Relaxed surfaces of PtSn3S4Se4 (P-3m1)

Miller indices refer to the conventional cell with roughly a = 3.7 Å, c = 23.8 Å. A slab's termination, or an adsorbate's site, needn't be the most stable one. Unless it was free, the lattice is the bulk crystal's, which may come from another functional.

A (0001) slab (1 Pt, 4 S, 4 Se and 3 Sn atoms), relaxed in r2SCAN+rVV10 with the first 6 atoms held:
12
Lattice="3.7095 0 0 -1.8547 3.2125 0 0 0 34.9404" pbc="T T F"
Se 1.855 1.071 12.291
Sn 0 0 13.904
Se 0 2.142 15.516
S 1.855 1.071 18.597
Sn 0 0 20.046
S 0 2.142 21.494
S 1.855 1.071 7.112
Pt 0 0 8.263
S 0 2.142 9.405
Se 1.855 1.071 24.555
Sn 0 0 26.166
Se 0 2.142 27.777

A (10-18) slab (6 Pt, 24 S, 24 Se and 18 Sn atoms), relaxed in r2SCAN+rVV10:
72
Lattice="3.7095 0 0 0 34.8379 0 0 0 29.336" pbc="T T F"
Se 0 2.035 7.201
Se 0 19.946 7.481
S 0 10.661 7.756
S 0 27.724 8.281
Sn 1.855 1.467 8.876
Sn 1.855 19.317 9.134
Se 1.855 33.68 9.197
Sn 1.855 10.152 9.292
Se 1.855 16.679 9.348
S 1.855 7.678 9.677
Pt 1.855 27.547 9.718
S 1.855 25.31 10.194
Se 0 1.819 10.854
Se 0 19.59 11.125
S 0 10.442 11.158
Sn 0 33.97 11.151
Sn 0 16.888 11.313
S 0 27.655 11.265
Sn 0 7.919 11.49
Se 0 31.259 11.487
Se 0 14.168 11.571
Pt 0 25.301 11.731
S 0 5.375 11.802
S 0 22.943 12.122
Se 1.855 34.22 13.074
Se 1.855 17.086 13.233
S 1.855 8.09 13.277
S 1.855 25.308 13.276
Sn 1.855 31.536 13.422
Sn 1.855 14.385 13.521
Sn 1.855 5.55 13.6
Pt 1.855 22.963 13.682
S 1.855 3.015 13.944
Se 1.855 28.871 13.9
Se 1.855 11.728 13.985
S 1.855 20.616 14.106
S 0 22.991 15.23
S 0 5.755 15.392
Se 0 14.736 15.436
Se 0 31.88 15.351
Sn 0 3.219 15.736
Pt 0 20.644 15.654
Sn 0 29.223 15.815
Sn 0 12.071 15.914
S 0 0.68 16.059
S 0 18.299 16.06
Se 0 26.521 16.103
Se 0 9.388 16.262
S 1.855 20.664 17.214
S 1.855 3.395 17.534
Pt 1.855 18.306 17.605
Sn 1.855 0.85 17.846
Se 1.855 12.349 17.849
Se 1.855 29.439 17.765
Sn 1.855 26.72 18.023
S 1.855 15.953 18.071
Sn 1.855 9.637 18.185
Se 1.855 24.017 18.211
S 1.855 33.166 18.178
Se 1.855 6.951 18.482
S 0 18.297 19.142
Pt 0 16.06 19.618
S 0 1.092 19.659
Se 0 26.928 19.988
Sn 0 33.456 20.044
Se 0 9.927 20.139
Sn 0 24.29 20.202
Sn 0 7.303 20.46
S 1.855 15.883 21.055
S 1.855 32.947 21.58
Se 1.855 23.662 21.855
Se 1.855 6.734 22.135

A (0001) slab (1 Pt, 4 S, 4 Se and 3 Sn atoms), relaxed in r2SCAN+rVV10 with the first 6 atoms held:
12
Lattice="3.7095 0 0 -1.8547 3.2125 0 0 0 34.7197" pbc="T T F"
Se 1.855 1.071 13.118
Sn 0 0 14.731
Se 0 2.142 16.344
S 1.855 1.071 19.203
Pt 0 0 20.349
S 0 2.142 21.494
S 1.855 1.071 7.133
Sn 0 0 8.579
S 0 2.142 10.028
Se 1.855 1.071 24.362
Sn 0 0 25.974
Se 0 2.142 27.585

A (01-14) slab (5 Pt, 20 S, 20 Se and 15 Sn atoms), relaxed in r2SCAN+rVV10:
60
Lattice="3.7095 0 0 0 26.8014 0 0 0 26.3377" pbc="T T F"
Se 1.855 13.857 6.652
Se 1.855 26.762 6.709
S 0 7.18 6.996
S 0 20.855 7.381
Sn 0 1.53 7.542
Sn 0 15.437 7.469
Se 1.855 17.453 7.471
Se 1.855 3.543 7.572
Sn 1.855 8.613 7.77
S 0 10.502 7.841
Pt 1.855 22.207 7.915
S 0 23.741 8.152
Se 0 15.284 10.094
Se 0 1.347 10.166
Sn 1.855 17.256 10.168
S 1.855 22.196 10.215
Sn 1.855 3.321 10.273
S 1.855 8.505 10.262
Sn 0 10.335 10.38
Se 0 19.183 10.4
Se 0 5.233 10.517
Pt 0 23.706 10.547
S 1.855 12.109 10.602
S 1.855 25.229 10.787
S 0 10.079 12.941
Se 1.855 16.903 12.877
S 0 23.726 12.937
Se 1.855 2.956 12.991
Sn 0 18.83 13.096
Sn 0 4.891 13.242
Sn 1.855 11.86 13.169
Pt 1.855 25.261 13.169
Se 1.855 20.765 13.347
S 0 13.642 13.396
S 0 26.797 13.401
Se 1.855 6.818 13.461
S 1.855 25.293 15.551
S 1.855 11.612 15.736
Pt 0 0.015 15.791
Se 0 18.488 15.82
Se 0 4.538 15.938
Sn 0 13.386 15.958
S 1.855 1.525 16.123
S 1.855 15.216 16.075
Sn 1.855 20.4 16.065
Sn 1.855 6.465 16.17
Se 0 8.437 16.243
Se 0 22.374 16.172
S 0 26.781 18.186
Pt 1.855 1.514 18.422
S 0 13.219 18.497
Sn 1.855 15.108 18.568
Se 1.855 20.178 18.766
Sn 0 22.191 18.796
Se 1.855 6.268 18.867
Sn 0 8.284 18.868
S 0 2.866 18.957
S 0 16.541 19.341
Se 1.855 23.76 19.629
Se 1.855 9.864 19.686

A (10-10) slab (4 Pt, 16 S, 16 Se and 12 Sn atoms), relaxed in r2SCAN+rVV10:
48
Lattice="3.7095 0 0 0 23.5201 0 0 0 26.0591" pbc="T T F"
Se 0 4.478 6.492
Se 0 16.809 6.706
S 0 10.749 6.93
S 0 22.332 7.38
Sn 1.855 5.419 7.992
Sn 1.855 17.732 8.217
Sn 1.855 11.594 8.314
Pt 1.855 23.293 8.469
Se 0 7.165 9.006
Se 0 19.477 9.234
S 0 13.196 9.318
S 0 1.022 9.376
Se 1.855 3.967 10.19
S 1.855 10.256 10.423
Se 1.855 16.268 10.406
S 1.855 22.241 10.517
Sn 0 5.635 11.239
Sn 0 11.782 11.437
Sn 0 17.949 11.457
Pt 0 23.436 11.504
S 1.855 1.162 12.425
Se 1.855 7.183 12.396
S 1.855 13.214 12.513
Se 1.855 19.516 12.608
Se 0 4.004 13.452
S 0 10.306 13.546
S 0 22.358 13.634
Se 0 16.337 13.663
Pt 1.855 0.084 14.555
Sn 1.855 5.571 14.602
Sn 1.855 11.738 14.622
Sn 1.855 17.885 14.82
S 0 1.279 15.542
S 0 13.264 15.636
Se 0 7.252 15.654
Se 0 19.554 15.869
S 1.855 10.324 16.742
S 1.855 22.498 16.683
Se 1.855 4.043 16.825
Se 1.855 16.355 17.053
Pt 0 0.227 17.59
Sn 0 11.926 17.745
Sn 0 5.788 17.842
Sn 0 18.101 18.068
S 1.855 1.188 18.68
S 1.855 12.771 19.129
Se 1.855 6.711 19.353
Se 1.855 19.042 19.567
